Relaxed surfaces of TeO2 (I-42d)

Miller indices refer to the conventional cell with roughly a = 6.8 Å, c = 7.4 Å. A slab's termination, or an adsorbate's site, needn't be the most stable one. Unless it was free, the lattice is the bulk crystal's, which may come from another functional.

A (101) slab (48 O and 24 Te atoms), relaxed in r2SCAN+D4 with the first 26 atoms held:
72
Lattice="6.8357 0 0 0 10.0665 0 0 0 29.3141" pbc="T T F"
Te 1.687 3.978 12.148
Te 5.105 9.011 12.148
O 3.828 0.102 12.941
O 0.41 5.135 12.941
Te 1.709 0.286 13.419
O 4.923 3.433 13.414
Te 5.127 5.319 13.419
O 1.505 8.466 13.414
O 6.426 0.776 13.565
O 3.008 5.81 13.565
O 1.913 2.876 14.015
O 5.331 7.91 14.015
Te 5.149 1.657 14.657
Te 1.731 6.69 14.657
O 1.913 0.437 15.299
O 5.331 5.47 15.299
O 6.426 2.537 15.749
O 3.008 7.571 15.749
Te 1.709 3.028 15.896
O 1.505 4.914 15.9
Te 5.127 8.061 15.896
O 4.923 9.947 15.9
O 3.828 3.212 16.373
O 0.41 8.245 16.373
Te 5.105 4.369 17.166
Te 1.687 9.402 17.166
Te 5.563 3.796 7.642
O 0.719 3.535 7.786
O 3.532 4.46 7.992
Te 1.78 5.191 8.139
O 6.009 5.519 8.339
O 0.19 9.998 8.314
O 4.952 8.021 8.364
Te 4.992 9.92 8.418
O 2.909 0.222 8.483
O 5.336 2.549 9.025
O 2.1 7.427 8.967
Te 1.443 0.757 9.486
Te 4.824 6.513 9.67
O 1.608 5.119 10.017
O 5.058 0.061 10.286
O 6.398 7.156 10.532
Te 1.545 7.379 10.719
O 1.376 9.387 10.792
O 3.094 2.442 10.89
O 4.92 4.611 10.927
Te 4.929 2.712 11.066
O 3.934 7.734 11.355
O 0.48 2.754 11.541
O 3.898 5.593 17.773
O 0.516 0.613 17.96
Te 1.511 5.635 18.248
O 1.502 3.735 18.387
O 6.512 5.905 18.425
O 4.793 9.026 18.522
Te 4.963 0.967 18.595
O 2.98 1.191 18.782
O 1.64 8.286 19.028
O 5.026 3.228 19.297
Te 1.407 1.834 19.644
Te 4.861 7.59 19.828
O 5.517 0.92 20.347
O 1.918 5.797 20.289
O 6.327 8.125 20.831
Te 1.575 8.493 20.896
O 1.534 0.326 20.951
O 2.592 2.828 20.975
O 3.608 8.415 21
Te 5.198 3.156 21.175
O 0.114 3.887 21.323
O 4.137 4.812 21.528
Te 2.145 4.551 21.672

A (101) slab (24 O and 12 Te atoms), relaxed in r2SCAN+D4 with the first 16 atoms held:
36
Lattice="6.084 0 0 2.2439 5.6551 0 0 0 28.8411" pbc="T T F"
O 3.85 3.109 11.675
O 6.562 2.144 12.148
Te 4.888 1.253 12.153
O 7.916 4.88 12.299
O 4.874 5.622 12.75
Te 1.821 3.329 13.391
O 4.648 1.337 14.033
O 6.459 3.891 14.483
O 3.417 4.14 14.634
Te 4.863 5.368 14.63
O 1.277 1.362 15.107
Te 5.686 1.769 15.9
O 5.446 0.062 16.693
Te 2.644 3.861 17.171
O 4.319 4.752 17.166
O 3.428 1.833 17.317
O 3.654 2.299 6.989
O 4.608 5.312 7.039
Te 2.916 4.05 7.272
O 7.161 3.346 7.836
Te 3.645 0.615 8.06
O 3.211 4.14 9.11
O 2.468 1.236 9.357
O 5.63 1.599 9.485
Te 7.004 2.801 9.691
O 5.778 4.508 10.058
Te 4.075 4.82 10.88
O 6.459 2.566 17.816
Te 3.427 0.296 18.459
O 2.354 4.015 19.073
O 1.904 0.809 19.432
O 4.96 1.016 19.712
Te 6.389 2.239 19.675
O 5.082 3.877 20.014
Te 3.373 4.259 20.789
O 2.874 2.709 21.525

A (211) slab (32 O and 16 Te atoms), relaxed in r2SCAN+D4 with the first 20 atoms held:
48
Lattice="6.084 0 0 0.6477 10.0457 0 0 0 25.2913" pbc="T T F"
O 6.412 8.935 10.63
O 3.278 3.757 10.715
Te 5.535 5.17 10.841
O 1.126 5.944 11.282
O 4.863 1.392 11.353
O 4.498 7.017 11.355
Te 4.737 8.891 11.52
O 1.821 1.532 11.608
Te 3.267 2.598 12.217
O 5.296 4.303 12.512
O 2.48 8.239 12.78
Te 2.469 6.349 12.951
O 1.924 3.789 13.455
O 5.522 8.656 13.54
Te 1.047 0.024 13.666
O 2.722 0.798 14.107
O 6.094 1.87 14.179
O 1.023 6.291 14.178
Te 0.249 3.745 14.345
O 4.065 6.431 14.433
O 4.872 8.632 7.139
Te 4.846 6.779 7.381
Te 3.33 0.294 7.992
O 4.28 4.157 8.026
O 1.652 9.15 7.999
O 3.284 6.692 8.4
O 4.919 1.185 8.495
O 2.299 2.093 8.567
O 6.301 6.709 8.658
Te 2.65 3.941 8.807
Te 1.716 7.938 9.345
O 3.729 9.414 9.647
Te 0.148 1.493 10.033
O 0.264 3.387 10.023
Te 5.522 7.461 15.042
O 1.465 9.24 15.464
O 4.2 3.205 15.735
Te 4.384 1.375 16.095
O 1.204 3.382 16.155
O 4.214 8.77 16.283
Te 3.316 5.067 16.46
O 4.946 5.696 16.961
Te 2.518 8.734 17.044
O 2.193 6.919 17.062
O 2.753 1.338 17.339
O 5.731 1.486 17.424
Te 1.448 2.684 17.851
O 2.814 4.122 18.1

A (110) slab (24 O and 12 Te atoms), relaxed in r2SCAN+D4 with the first 14 atoms held:
36
Lattice="6.084 0 0 -1.5962 5.8709 0 0 0 28.7298" pbc="T T F"
Te 0.897 5.128 11.933
Te 4.713 2.211 11.964
O 4.724 3.95 12.723
O 3.267 1.569 13.011
O 0.225 1.569 13.302
O 1.681 3.95 13.59
Te 1.671 2.211 14.349
Te 3.939 5.128 14.38
O -0.47 5.594 15.14
O 3.699 3.564 15.428
O 4.498 0.629 15.719
O 0.328 2.659 16.007
Te 4.737 2.192 16.766
Te 0.873 5.146 16.797
Te 1.118 5.431 7.248
O -0.418 4.678 7.88
O 2.664 1.279 7.967
O 2.433 4.585 8.394
O 5.471 1.065 8.982
Te 1.665 2.175 9.566
Te 3.928 5.221 9.564
O 3.252 2.703 10.439
O 1.491 0.528 10.551
O 0.577 3.603 10.876
O 2.61 5.548 11.143
O 2.425 1.039 17.587
O -0.514 4.438 17.854
O 2.363 4.512 18.179
O 5.596 0.912 18.291
Te 1.764 2.225 19.166
Te 3.906 5.112 19.163
O 3.433 2.623 19.748
O 1.543 0.615 20.336
O 0.784 3.76 20.85
O 2.779 5.841 20.763
Te 1.107 5.439 21.482

A (213) slab (48 O and 24 Te atoms), relaxed in r2SCAN+D4 with the first 35 atoms held:
72
Lattice="6.084 0 0 -2.2439 14.7949 0 0 0 28.2175" pbc="T T F"
Te -1.52 12.228 11.387
O 1.737 3.782 11.483
O 3.755 5.659 11.496
O -0.178 13.942 11.497
Te 1.522 9.89 11.861
Te 4.539 7.517 12.322
O 2.535 13.553 12.499
O 2.864 8.354 12.628
Te 1.497 5.118 12.807
O 2.968 1.314 12.942
O -0.074 1.599 12.884
O -1.531 11.829 13.242
Te 4.564 2.753 13.305
O -0.178 4.467 13.415
O -0.507 9.101 13.401
O 1.511 10.979 13.414
Te 1.522 0.415 13.779
Te 2.295 12.837 14.24
O 2.535 4.078 14.417
O 0.62 13.674 14.546
Te -0.747 10.438 14.725
O 3.766 6.919 14.802
O 0.724 6.634 14.86
O 4.553 2.354 15.16
Te 2.32 8.073 15.223
O 1.511 1.504 15.332
O 3.662 9.787 15.333
O 3.333 14.421 15.319
Te -0.722 5.735 15.697
Te 2.295 3.362 16.158
O 0.291 9.398 16.335
O 0.62 4.199 16.464
Te 5.337 0.963 16.643
O 1.522 12.239 16.72
O -1.52 11.954 16.778
O 1.02 0.525 7.046
O 4.027 0.069 7.097
Te 2.451 1.497 7.713
Te 3.219 14.262 8.106
O 1.34 2.92 8.747
O 5.124 5.799 8.988
O 2.152 6.114 9.201
O 5.481 0.958 9.257
O 2.5 0.625 9.388
Te 0.369 7.032 9.63
O 2.099 13.39 9.629
Te 3.546 4.884 9.802
Te 0.598 2.276 10.409
O 5.136 3.28 10.57
O -1.163 8.168 10.589
Te 1.467 14.665 10.909
O -0.051 11.114 11.001
O 2.989 10.754 11.073
O 0.574 6.404 11.384
Te 0.209 13.528 17.036
O 3.579 0.416 17.146
O 3.296 4.952 17.114
O 2.363 7.732 17.114
O -0.765 6.888 17.171
Te 3.215 10.964 17.577
Te 0.01 8.819 18.12
O 3.818 14.578 18.152
Te 3.026 6.339 18.42
O 4.33 9.456 18.38
O 0.221 13.218 18.934
O 0.745 10.468 18.993
O 1.42 5.976 19.117
O 3.242 12.025 19.185
Te 3.838 13.745 19.966
Te 0.808 11.975 20.349
O 2.114 13.719 20.726
O -0.908 12.295 21.03

A (312) slab (48 O and 24 Te atoms), relaxed in r2SCAN+D4 with the first 27 atoms held:
72
Lattice="6.084 0 0 2.8917 15.2094 0 0 0 26.3255" pbc="T T F"
O 5.511 13.37 11.107
O 6.32 5.154 11.237
O 8.553 13.555 11.332
O 3.052 1.237 11.705
Te 4.737 10.899 11.744
Te 3.915 14.716 11.732
Te 6.309 3.329 11.756
Te 5.535 7.117 11.768
O 3.278 5.705 11.907
O 4.498 9.027 11.93
O 7.21 7.959 12.058
O 5.764 0.906 12.727
O 4.863 3.499 12.972
O 2.48 10.492 13.103
O 1.821 3.684 13.197
Te 4.09 1.028 13.61
Te 3.267 4.845 13.598
O 5.296 6.575 13.57
Te 2.469 8.667 13.622
Te 7.779 12.455 13.634
O 5.522 11.043 13.773
O 6.741 14.365 13.795
O 3.37 13.298 13.923
O 1.924 6.245 14.593
O 7.107 8.838 14.838
O 1.832 0.621 14.969
O 4.065 9.023 15.063
O 1.974 0.313 7.367
O 4.872 9.836 7.486
Te 3.963 11.694 8.009
Te 0.366 0.187 8.139
Te 4.849 8.066 8.059
O 7.742 10.506 8.236
O 5.559 12.653 8.343
O 2.914 13.511 8.285
O 3.274 8.161 9.075
O 4.286 5.603 9.186
O 6.3 8.227 9.337
O 7.01 15.047 9.461
Te 7.821 9.549 9.773
O 3.733 11.055 9.807
Te 6.88 13.186 9.796
Te 3.413 1.753 9.912
O 1.008 0.41 10.021
Te 2.655 5.512 9.985
O 2.384 3.656 10.149
O 5.076 2.579 10.182
O 6.418 10.782 10.885
Te 1.057 2.686 15.43
O 4.99 1.07 15.469
Te 6.337 6.343 15.505
Te 5.529 10.136 15.465
O 7.554 11.97 15.556
O 6.008 4.475 15.708
Te 5.026 14.149 15.69
O 2.688 3.394 15.893
O 4.208 11.637 16.47
O 3.372 14.342 16.919
O 4.131 6.039 16.952
O 6.375 14.593 16.992
Te 5.269 0.542 17.226
O 0.553 2.043 17.207
Te 2.511 11.752 17.207
O 1.201 6.284 17.328
Te 3.283 8.063 17.302
O 2.181 9.964 17.539
O 4.93 8.738 17.678
Te 4.267 4.4 17.831
O 2.699 4.648 19.032
O 5.625 4.883 19.043
O 2.743 7.513 19.086
Te 1.374 6.042 19.166

A (310) slab (40 O and 20 Te atoms), relaxed in r2SCAN+D4 with the first 20 atoms held:
60
Lattice="7.3898 0 0 -3.6949 10.8082 0 0 0 25.0267" pbc="T T F"
O 2.312 1.297 10.569
O -2.312 7.348 10.568
O 6.926 1.168 10.956
Te -0.924 3.249 11.412
Te 2.771 3.236 11.453
O 3.231 5.317 11.909
O -1.383 5.188 12.296
O -2.312 9.945 12.297
O 0.464 10.332 12.426
Te 0.924 6.506 12.52
Te 4.619 6.464 12.506
O 4.159 2.638 12.601
O 1.383 3.025 12.73
O 2.312 7.782 12.731
O -0.464 7.653 13.117
Te -0.924 9.734 13.573
Te 2.771 9.72 13.615
O 6.926 0.994 14.071
O 2.312 0.865 14.457
O 1.383 5.622 14.459
Te 6.713 0.015 7.35
O 0.107 3.202 7.386
O 0.904 7.759 7.935
O 3.314 9.008 7.875
Te 4.614 4.296 8.235
O 5.146 0.435 8.266
O 3.76 5.913 8.271
O 0.701 0.689 8.412
Te 1.051 4.373 8.359
O 2.798 3.406 8.497
O -1.044 5.484 8.702
Te -1.042 7.401 9.144
Te 2.277 7.825 9.169
O -0.639 9.759 9.694
O 5.088 3.445 10.053
Te 0.952 0.005 10.344
Te 4.432 0.05 10.284
O 0.525 3.863 10.271
O 2.053 9.445 10.283
O 0.484 7.131 10.357
Te 4.432 2.111 14.743
Te 0.952 2.157 14.682
O 5.748 3.525 14.744
O 4.179 5.839 14.669
O 4.22 9.107 14.756
O 1.393 9.525 14.974
O 3.056 3.21 15.333
Te -1.418 5.145 15.858
Te 2.653 5.569 15.883
O 2.65 7.486 16.325
O -0.897 9.563 16.53
O 0.701 1.473 16.615
Te -2.644 8.596 16.667
O 5.146 1.727 16.761
O 0.065 7.057 16.755
Te 0.919 8.674 16.792
O 4.599 5.21 17.091
O -0.381 3.962 17.152
O 3.802 9.768 17.641
Te -0.677 2.147 17.676
